Relaxed structures: HfSeS on HfSe2

In the stack, the two sheets are strained by up to about 3% to share a cell.

The stack (Hf14S7Se21), relaxed in r2SCAN+rVV10:
42
Lattice="9.8447 0 0 4.9224 8.5258 0 0 0 23.4997" pbc="T T F"
Se 4.218 0.812 6.987
Se 10.549 2.029 6.987
Se 7.032 3.248 6.987
Se 3.516 4.467 6.987
Se 9.845 5.684 6.986
Se 6.328 6.902 6.986
Se 12.658 8.121 6.987
Hf 0 0 8.559
Hf 6.329 1.218 8.558
Hf 2.812 2.436 8.558
Hf 9.141 3.654 8.557
Hf 5.626 4.873 8.558
Hf 11.955 6.089 8.557
Hf 8.438 7.308 8.558
Se 2.111 0.403 10.132
Se 8.44 1.628 10.128
Se 4.92 2.841 10.115
Se 11.25 4.058 10.132
Se 7.733 5.28 10.131
Se 4.218 6.497 10.133
Se 10.552 7.713 10.127
S 8.045 0.571 13.523
S 1.714 1.797 13.52
S 5.235 3.013 13.531
S 8.75 4.227 13.519
S 12.265 5.449 13.518
S 5.936 6.667 13.516
S 9.447 7.885 13.523
Hf 0.31 0.17 14.891
Hf 3.825 1.387 14.892
Hf 7.343 2.606 14.892
Hf 10.858 3.824 14.892
Hf 4.529 5.043 14.892
Hf 8.045 6.26 14.891
Hf 11.562 7.477 14.892
Se 5.936 0.981 16.486
Se 9.45 2.199 16.486
Se 3.123 3.418 16.485
Se 6.64 4.637 16.485
Se 10.156 5.854 16.485
Se 13.671 7.071 16.486
Se 7.342 8.29 16.486
